Relaxed structures from a DFT study of these cases:
- pentanenitrile adsorbed on amorphous HfO2 with 6.7 OH per nm²
- the reaction O-H* + BuCN → O-(BuCN·H)* (BuCN = pentanenitrile) on amorphous HfO2 with 6.7 OH per nm²

They can include metastable forms and reference structures, such as a clean host or a free molecule. Learned potentials proposed many of the starting structures, and made any amorphous part.

A slab (C5H23Hf28NO63), relaxed in r2SCAN+rVV10 with the first 49 atoms held:
120
Lattice="11.0452 0 0 -0.3012 10.8186 0 0 0 32.5" pbc="T T F"
H 3.936 6.808 6
O 4.146 7.474 6.655
H 0.503 1.544 7.021
H 2.618 3.776 7.006
O 1.034 0.885 7.479
O 1.971 3.436 7.627
H 6.892 8.544 7.691
O 1.544 9.102 7.87
O 9.528 8.735 8.066
Hf 3.057 7.979 8.209
H 4.377 10.627 8.22
O 2.018 6.307 8.3
O 4.565 9.685 8.312
O 6.901 8.256 8.61
Hf -0.088 9.996 8.558
O 10.165 4.413 8.75
Hf 2.333 1.742 8.914
O 4.261 1.958 8.916
Hf 1.026 4.792 8.981
H 6.879 6.044 8.958
O 9.872 0.572 9.287
O 6.962 5.309 9.578
O 7.57 2.533 9.751
Hf 8.725 8.243 9.782
O 1.72 0.124 9.932
Hf 5.617 9.168 10.042
O 1.548 3.061 10.13
Hf 8.717 4.309 10.109
O 3.958 7.954 10.117
Hf 5.618 2.347 10.356
O 9.403 6.454 10.39
O 10.53 9.066 10.431
O 5.564 0.263 10.567
Hf 8.797 1.012 10.78
O 7.66 9.826 10.836
O 0.983 5.385 10.872
O 5.046 4.194 10.951
O 6.887 7.56 10.973
O 9.74 2.813 11.216
Hf 6.206 5.764 11.69
O 1.466 8.172 11.661
Hf 0.732 10.249 11.7
Hf -0.152 6.857 11.828
Hf 0.517 3.438 11.92
O 7.726 4.499 11.956
O 4.279 2.08 12.061
O 6.846 1.814 12.203
Hf 3.387 7.977 12.179
O 5.192 9.052 12.168
O 9.976 0.157 12.24
O 0.989 1.483 12.343
O 4.172 6.112 12.333
O 2.788 10.166 12.545
Hf 5.192 0.305 12.645
O 10.29 5.036 12.588
Hf 4.029 3.995 12.771
O 9.4 8.089 12.801
Hf 7.376 8.714 12.765
O 2.084 3.893 13.166
O 6.732 6.891 13.475
O 6.695 10.461 13.542
Hf 7.471 3.12 13.609
O 5.772 4.267 13.617
O 0.445 9.891 13.724
O 0.393 6.857 13.911
Hf 10.777 1.056 13.974
O 8.849 1.712 14.203
O -0.082 3.15 14.222
O 3.016 8.106 14.244
O 4.397 0.151 14.51
Hf 10.224 5.137 14.57
Hf 10.149 8.589 14.749
Hf 2.237 10.078 14.742
O 8.281 4.686 14.828
H 5.796 4.867 14.947
O 7.943 8.751 14.87
O 3.199 5.208 15.04
O 1.555 1.223 15.071
O 6.521 1.873 15.057
Hf 7.943 0.169 15.229
Hf 1.85 3.308 15.152
O 3.886 2.862 15.263
Hf 7.432 6.687 15.372
Hf 1.919 6.8 15.354
O 9.647 10.508 15.367
O 9.468 6.821 15.62
O 0.734 5.038 15.828
O 5.883 5.297 15.878
O 0.983 8.599 15.867
Hf 4.909 1.306 16.063
O 6.113 10.618 16.639
O 3.074 10.678 16.7
Hf 4.168 4.645 16.792
H 6.005 9.682 16.885
O 6.697 7.593 17.012
N 8.521 1.666 17.063
O 2.335 3.563 17.242
O 2.981 6.475 17.167
H 2.428 10.794 17.402
H 9.439 5.199 17.545
O 5.024 2.764 17.585
H 1.663 4.15 17.608
H 6.14 7.042 17.575
C 8.336 2.625 17.674
H 7.154 4.275 17.965
H 2.971 6.988 17.976
C 8.032 3.817 18.435
H 0.66 5.836 18.439
H 5.188 2.887 18.522
C 9.181 4.824 18.539
H 10.83 3.448 18.614
O 4.918 5.188 18.603
H 8.797 5.685 19.095
C 10.428 4.273 19.214
H 4.68 5.923 19.167
H 7.718 3.496 19.434
C 0.438 5.356 19.396
H 1.368 4.952 19.804
H 0.082 6.135 20.074
H 10.164 3.841 20.187

A slab (C5H23Hf28NO63), relaxed in r2SCAN+rVV10 with the first 49 atoms held:
120
Lattice="11.0452 0 0 -0.3012 10.8186 0 0 0 32.5" pbc="T T F"
H 3.936 6.808 6
O 4.146 7.474 6.655
H 0.503 1.544 7.021
H 2.618 3.776 7.006
O 1.034 0.885 7.479
O 1.971 3.436 7.627
H 6.892 8.544 7.691
O 1.544 9.102 7.87
O 9.528 8.735 8.066
Hf 3.057 7.979 8.209
H 4.377 10.627 8.22
O 2.018 6.307 8.3
O 4.565 9.685 8.312
O 6.901 8.256 8.61
Hf -0.088 9.996 8.558
O 10.165 4.413 8.75
Hf 2.333 1.742 8.914
O 4.261 1.958 8.916
Hf 1.026 4.792 8.981
H 6.879 6.044 8.958
O 9.872 0.572 9.287
O 6.962 5.309 9.578
O 7.57 2.533 9.751
Hf 8.725 8.243 9.782
O 1.72 0.124 9.932
Hf 5.617 9.168 10.042
O 1.548 3.061 10.13
Hf 8.717 4.309 10.109
O 3.958 7.954 10.117
Hf 5.618 2.347 10.356
O 9.403 6.454 10.39
O 10.53 9.066 10.431
O 5.564 0.263 10.567
Hf 8.797 1.012 10.78
O 7.66 9.826 10.836
O 0.983 5.385 10.872
O 5.046 4.194 10.951
O 6.887 7.56 10.973
O 9.74 2.813 11.216
Hf 6.206 5.764 11.69
O 1.466 8.172 11.661
Hf 0.732 10.249 11.7
Hf -0.152 6.857 11.828
Hf 0.517 3.438 11.92
O 7.726 4.499 11.956
O 4.279 2.08 12.061
O 6.846 1.814 12.203
Hf 3.387 7.977 12.179
O 5.192 9.052 12.168
O 9.979 0.157 12.239
O 0.989 1.484 12.346
O 4.171 6.112 12.329
O 2.797 10.163 12.546
Hf 5.181 0.303 12.642
O 10.297 5.036 12.593
Hf 4.022 4.002 12.755
O 9.401 8.087 12.795
Hf 7.373 8.717 12.762
O 2.085 3.872 13.17
O 6.727 6.891 13.47
O 6.682 10.463 13.54
Hf 7.474 3.114 13.618
O 5.761 4.237 13.61
O 0.454 9.895 13.723
O 0.391 6.862 13.92
Hf 10.783 1.057 13.978
O 8.851 1.705 14.21
O -0.082 3.154 14.241
O 3.02 8.107 14.25
O 4.386 0.202 14.51
Hf 10.218 5.144 14.577
Hf 10.151 8.58 14.743
Hf 2.243 10.081 14.744
O 8.276 4.692 14.803
H 5.796 4.849 14.927
O 7.944 8.755 14.855
O 3.195 5.197 15.028
O 1.554 1.23 15.087
O 6.55 1.876 15.107
Hf 7.938 0.155 15.226
Hf 1.858 3.321 15.164
O 3.884 2.859 15.347
Hf 7.411 6.691 15.368
Hf 1.926 6.806 15.376
O 9.653 10.496 15.355
O 9.452 6.825 15.631
O 0.733 5.05 15.834
O 5.881 5.289 15.849
O 0.987 8.609 15.866
Hf 4.929 1.298 16.093
O 6.114 10.592 16.64
O 3.1 10.645 16.699
Hf 4.183 4.652 16.797
O 6.592 7.64 16.94
H 6.011 9.647 16.864
N 8.742 1.41 17.119
O 2.942 6.434 17.188
O 2.3 3.628 17.278
H 2.497 10.658 17.446
H 1.68 4.325 17.532
H 6.001 7.121 17.507
O 5.01 2.778 17.635
H 8.501 4.466 17.831
C 9.451 1.927 17.862
H 10.102 5.183 17.871
H 3.183 6.919 17.98
H 0.208 2.852 18.232
H 5.395 2.792 18.512
C 9.263 4.878 18.506
O 4.937 5.519 18.482
H 8.355 6.855 18.549
C 10.352 2.573 18.79
H 5.735 5.208 18.913
C 8.713 6.092 19.241
H 10.66 1.824 19.525
C 9.722 3.795 19.475
H 7.877 5.816 19.892
H 9.481 6.543 19.874
H 8.881 3.465 20.093
H 10.473 4.202 20.158

A slab (C5H23Hf28NO63), relaxed in r2SCAN+rVV10 with the first 49 atoms held:
120
Lattice="11.0452 0 0 -0.3012 10.8186 0 0 0 32.5" pbc="T T F"
H 3.936 6.808 6
O 4.146 7.474 6.655
H 0.503 1.544 7.021
H 2.618 3.776 7.006
O 1.034 0.885 7.479
O 1.971 3.436 7.627
H 6.892 8.544 7.691
O 1.544 9.102 7.87
O 9.528 8.735 8.066
Hf 3.057 7.979 8.209
H 4.377 10.627 8.22
O 2.018 6.307 8.3
O 4.565 9.685 8.312
O 6.901 8.256 8.61
Hf -0.088 9.996 8.558
O 10.165 4.413 8.75
Hf 2.333 1.742 8.914
O 4.261 1.958 8.916
Hf 1.026 4.792 8.981
H 6.879 6.044 8.958
O 9.872 0.572 9.287
O 6.962 5.309 9.578
O 7.57 2.533 9.751
Hf 8.725 8.243 9.782
O 1.72 0.124 9.932
Hf 5.617 9.168 10.042
O 1.548 3.061 10.13
Hf 8.717 4.309 10.109
O 3.958 7.954 10.117
Hf 5.618 2.347 10.356
O 9.403 6.454 10.39
O 10.53 9.066 10.431
O 5.564 0.263 10.567
Hf 8.797 1.012 10.78
O 7.66 9.826 10.836
O 0.983 5.385 10.872
O 5.046 4.194 10.951
O 6.887 7.56 10.973
O 9.74 2.813 11.216
Hf 6.206 5.764 11.69
O 1.466 8.172 11.661
Hf 0.732 10.249 11.7
Hf -0.152 6.857 11.828
Hf 0.517 3.438 11.92
O 7.726 4.499 11.956
O 4.279 2.08 12.061
O 6.846 1.814 12.203
Hf 3.387 7.977 12.179
O 5.192 9.052 12.168
O 9.964 0.162 12.256
O 0.984 1.479 12.339
O 4.173 6.113 12.329
O 2.8 10.178 12.549
Hf 5.146 0.298 12.636
O 10.295 5.037 12.59
Hf 7.381 8.697 12.747
Hf 4.027 4.004 12.771
O 9.406 8.09 12.794
O 2.087 3.878 13.159
O 6.73 6.886 13.469
O 6.687 10.461 13.492
Hf 7.481 3.124 13.603
O 5.776 4.242 13.609
O 0.454 9.905 13.729
O 0.393 6.869 13.918
Hf 10.791 1.061 13.984
O 8.862 1.723 14.248
O -0.072 3.156 14.23
O 3.018 8.112 14.243
O 4.433 0.16 14.534
Hf 10.231 5.158 14.573
O 8.288 4.692 14.806
Hf 10.161 8.595 14.755
O 7.938 8.762 14.839
Hf 2.252 10.087 14.765
H 5.802 4.858 14.935
O 3.201 5.199 15.018
Hf 7.913 0.132 15.142
O 1.568 1.226 15.074
O 6.579 1.879 15.117
Hf 1.868 3.331 15.161
O 3.899 2.852 15.286
Hf 7.418 6.699 15.381
Hf 1.937 6.8 15.379
O 9.63 10.519 15.387
O 9.46 6.835 15.621
O 0.739 5.048 15.828
O 5.893 5.295 15.854
O 0.991 8.622 15.86
Hf 4.93 1.335 16.1
H 10.03 2.391 16.711
O 3.121 10.678 16.71
O 6.251 10.705 16.714
Hf 4.193 4.669 16.823
H 8.147 3.858 16.958
O 6.664 7.62 16.98
H 6.154 9.784 17.02
O 2.344 3.588 17.244
O 2.961 6.467 17.166
H 0.746 0.792 17.55
H 2.544 10.704 17.479
H 8.774 1.492 17.559
O 5.028 2.802 17.614
H 1.683 4.181 17.62
H 6.1 7.113 17.585
C 9.497 2.311 17.664
C 8.726 3.623 17.86
H 9.418 4.457 18.028
H 3.159 6.908 17.996
H 10.283 10.663 18.41
C 0.206 0.705 18.497
H 5.493 2.847 18.459
O 4.892 5.517 18.501
C 10.473 1.982 18.784
H 0.125 2.818 18.907
C 7.785 3.566 18.958
H 5.49 5.092 19.123
H 0.923 0.498 19.295
H 9.926 1.891 19.728
N 6.979 3.494 19.782

A slab (C5H23Hf28NO63), relaxed in r2SCAN+rVV10 with the first 49 atoms held:
120
Lattice="11.0452 0 0 -0.3012 10.8186 0 0 0 32.5" pbc="T T F"
H 3.936 6.808 6
O 4.146 7.474 6.655
H 0.503 1.544 7.021
H 2.618 3.776 7.006
O 1.034 0.885 7.479
O 1.971 3.436 7.627
H 6.892 8.544 7.691
O 1.544 9.102 7.87
O 9.528 8.735 8.066
Hf 3.057 7.979 8.209
H 4.377 10.627 8.22
O 2.018 6.307 8.3
O 4.565 9.685 8.312
O 6.901 8.256 8.61
Hf -0.088 9.996 8.558
O 10.165 4.413 8.75
Hf 2.333 1.742 8.914
O 4.261 1.958 8.916
Hf 1.026 4.792 8.981
H 6.879 6.044 8.958
O 9.872 0.572 9.287
O 6.962 5.309 9.578
O 7.57 2.533 9.751
Hf 8.725 8.243 9.782
O 1.72 0.124 9.932
Hf 5.617 9.168 10.042
O 1.548 3.061 10.13
Hf 8.717 4.309 10.109
O 3.958 7.954 10.117
Hf 5.618 2.347 10.356
O 9.403 6.454 10.39
O 10.53 9.066 10.431
O 5.564 0.263 10.567
Hf 8.797 1.012 10.78
O 7.66 9.826 10.836
O 0.983 5.385 10.872
O 5.046 4.194 10.951
O 6.887 7.56 10.973
O 9.74 2.813 11.216
Hf 6.206 5.764 11.69
O 1.466 8.172 11.661
Hf 0.732 10.249 11.7
Hf -0.152 6.857 11.828
Hf 0.517 3.438 11.92
O 7.726 4.499 11.956
O 4.279 2.08 12.061
O 6.846 1.814 12.203
Hf 3.387 7.977 12.179
O 5.192 9.052 12.168
O 9.978 0.157 12.239
O 0.989 1.483 12.346
O 4.171 6.111 12.329
O 2.798 10.163 12.546
Hf 5.179 0.303 12.642
O 10.297 5.036 12.593
Hf 4.021 4.003 12.754
O 9.401 8.087 12.795
Hf 7.373 8.716 12.762
O 2.085 3.868 13.171
O 6.726 6.89 13.47
O 6.681 10.462 13.54
Hf 7.473 3.114 13.618
O 5.759 4.234 13.612
O 0.455 9.895 13.723
O 0.392 6.862 13.919
Hf 10.782 1.057 13.978
O 8.851 1.704 14.21
O -0.083 3.153 14.242
O 3.02 8.107 14.248
O 4.385 0.202 14.511
Hf 10.218 5.144 14.576
Hf 10.152 8.579 14.743
Hf 2.243 10.081 14.745
O 8.276 4.692 14.802
H 5.793 4.85 14.929
O 7.943 8.753 14.856
O 3.195 5.193 15.028
O 1.553 1.229 15.088
O 6.55 1.874 15.109
Hf 7.938 0.154 15.226
Hf 1.857 3.321 15.165
O 3.882 2.857 15.358
Hf 7.411 6.69 15.369
Hf 1.927 6.804 15.375
O 9.653 10.494 15.355
O 9.453 6.824 15.63
O 0.734 5.051 15.832
O 5.879 5.291 15.85
O 0.987 8.607 15.866
Hf 4.93 1.295 16.096
O 6.116 10.59 16.643
O 3.1 10.64 16.699
Hf 4.183 4.648 16.799
O 6.603 7.636 16.948
H 6.016 9.645 16.869
N 8.747 1.409 17.122
O 2.944 6.434 17.186
O 2.297 3.629 17.282
H 2.5 10.648 17.448
H 1.677 4.324 17.537
H 6.015 7.115 17.517
O 5.012 2.774 17.639
H 8.57 4.479 17.808
C 9.458 1.914 17.872
H 10.191 5.146 17.856
H 3.186 6.918 17.978
H 0.233 2.798 18.262
H 5.43 2.79 18.501
C 9.337 4.876 18.487
O 4.932 5.514 18.487
H 8.499 6.881 18.492
C 10.361 2.547 18.807
H 5.717 5.192 18.934
C 8.817 6.116 19.199
C 9.753 3.791 19.472
H 10.638 1.798 19.554
H 7.958 5.877 19.836
H 9.589 6.545 19.842
H 8.896 3.489 20.082
H 10.505 4.185 20.162

A slab (C5H23Hf28NO63), relaxed in r2SCAN+rVV10 with the first 49 atoms held:
120
Lattice="11.0452 0 0 -0.3012 10.8186 0 0 0 32.5" pbc="T T F"
H 3.936 6.808 6
O 4.146 7.474 6.655
H 0.503 1.544 7.021
H 2.618 3.776 7.006
O 1.034 0.885 7.479
O 1.971 3.436 7.627
H 6.892 8.544 7.691
O 1.544 9.102 7.87
O 9.528 8.735 8.066
Hf 3.057 7.979 8.209
H 4.377 10.627 8.22
O 2.018 6.307 8.3
O 4.565 9.685 8.312
O 6.901 8.256 8.61
Hf -0.088 9.996 8.558
O 10.165 4.413 8.75
Hf 2.333 1.742 8.914
O 4.261 1.958 8.916
Hf 1.026 4.792 8.981
H 6.879 6.044 8.958
O 9.872 0.572 9.287
O 6.962 5.309 9.578
O 7.57 2.533 9.751
Hf 8.725 8.243 9.782
O 1.72 0.124 9.932
Hf 5.617 9.168 10.042
O 1.548 3.061 10.13
Hf 8.717 4.309 10.109
O 3.958 7.954 10.117
Hf 5.618 2.347 10.356
O 9.403 6.454 10.39
O 10.53 9.066 10.431
O 5.564 0.263 10.567
Hf 8.797 1.012 10.78
O 7.66 9.826 10.836
O 0.983 5.385 10.872
O 5.046 4.194 10.951
O 6.887 7.56 10.973
O 9.74 2.813 11.216
Hf 6.206 5.764 11.69
O 1.466 8.172 11.661
Hf 0.732 10.249 11.7
Hf -0.152 6.857 11.828
Hf 0.517 3.438 11.92
O 7.726 4.499 11.956
O 4.279 2.08 12.061
O 6.846 1.814 12.203
Hf 3.387 7.977 12.179
O 5.192 9.052 12.168
O 9.964 0.161 12.256
O 0.984 1.48 12.34
O 4.174 6.114 12.333
O 2.799 10.178 12.548
Hf 5.146 0.297 12.635
O 10.295 5.036 12.589
Hf 7.381 8.697 12.748
Hf 4.027 4.004 12.772
O 9.407 8.091 12.794
O 2.087 3.878 13.158
O 6.729 6.886 13.468
O 6.686 10.46 13.492
Hf 7.48 3.124 13.603
O 5.776 4.241 13.611
O 0.454 9.904 13.728
O 0.393 6.868 13.917
Hf 10.791 1.061 13.983
O 8.861 1.722 14.247
O -0.072 3.155 14.23
O 3.019 8.112 14.243
O 4.431 0.16 14.533
Hf 10.231 5.156 14.572
O 8.289 4.691 14.808
Hf 10.161 8.594 14.755
O 7.937 8.762 14.838
Hf 2.253 10.086 14.765
H 5.805 4.856 14.938
O 3.202 5.198 15.018
Hf 7.913 0.133 15.143
O 1.566 1.225 15.073
O 6.581 1.878 15.12
Hf 1.868 3.329 15.161
O 3.899 2.851 15.286
Hf 7.418 6.699 15.38
Hf 1.937 6.799 15.378
O 9.629 10.517 15.385
O 9.459 6.834 15.621
O 0.738 5.046 15.827
O 5.894 5.294 15.857
O 0.99 8.62 15.86
Hf 4.931 1.334 16.1
H 10.061 2.364 16.709
O 3.121 10.676 16.709
O 6.247 10.699 16.71
Hf 4.193 4.665 16.823
H 8.242 3.889 16.953
O 6.655 7.627 16.973
H 6.15 9.777 17.013
O 2.342 3.586 17.243
O 2.96 6.466 17.166
H 0.732 0.717 17.526
H 8.78 1.492 17.545
H 2.543 10.704 17.477
O 5.025 2.799 17.613
H 1.682 4.182 17.617
H 6.096 7.118 17.58
C 9.525 2.29 17.661
C 8.79 3.621 17.866
H 3.154 6.906 17.998
H 9.503 4.43 18.067
H 10.247 10.606 18.373
C 0.192 0.63 18.473
H 5.503 2.85 18.452
O 4.889 5.508 18.504
C 10.491 1.924 18.777
H 0.167 2.739 18.906
C 7.82 3.57 18.938
H 5.491 5.077 19.118
H 0.902 0.393 19.268
H 9.944 1.838 19.721
N 6.99 3.499 19.738
